Relaxed crystal structures

Li4Mn3Si2 (Pm), relaxed in PBEsol:
{"group": "Pm", "cell": {"a": 4.44, "b": 4.633, "c": 6.13, "beta": 101.99}, "sites": [["Li", "1a", 0, 0, 0], ["Li", "1a", 0.008, 0, 0.4973], ["Li", "1a", 0.496, 0, 0.2362], ["Li", "1a", 0.5054, 0, 0.7707], ["Mn", "1b", 0.1134, 0.5, 0.2171], ["Mn", "1b", 0.5176, 0.5, 0.006], ["Mn", "1b", 0.9215, 0.5, 0.774], ["Si", "1b", 0.359, 0.5, 0.6276], ["Si", "1b", 0.6806, 0.5, 0.3825]]}

Mg3MnBe2Al3 (P-62m), relaxed in PBEsol:
{"group": "P-62m", "cell": {"a": 6.42, "c": 4.018}, "sites": [["Mn", "1a", 0, 0, 0], ["Mg", "3f", 0.4273, 0, 0], ["Al", "3g", 0.7516, 0, 0.5], ["Be", "2d", "1/3", "2/3", 0.5]]}

Hf3MnCu3Be2 (P-62m), relaxed in PBEsol:
{"group": "P-62m", "cell": {"a": 6.112, "c": 3.904}, "sites": [["Mn", "1a", 0, 0, 0], ["Hf", "3f", 0.4253, 0, 0], ["Cu", "3g", 0.7548, 0, 0.5], ["Be", "2d", "1/3", "2/3", 0.5]]}

Hf3MnBe5 (P-62m), relaxed in r2SCAN:
{"group": "P-62m", "cell": {"a": 6.125, "c": 3.793}, "sites": [["Mn", "1a", 0, 0, 0], ["Hf", "3f", 0.4362, 0, 0], ["Be", "3g", 0.7558, 0, 0.5], ["Be", "2d", "1/3", "2/3", 0.5]]}
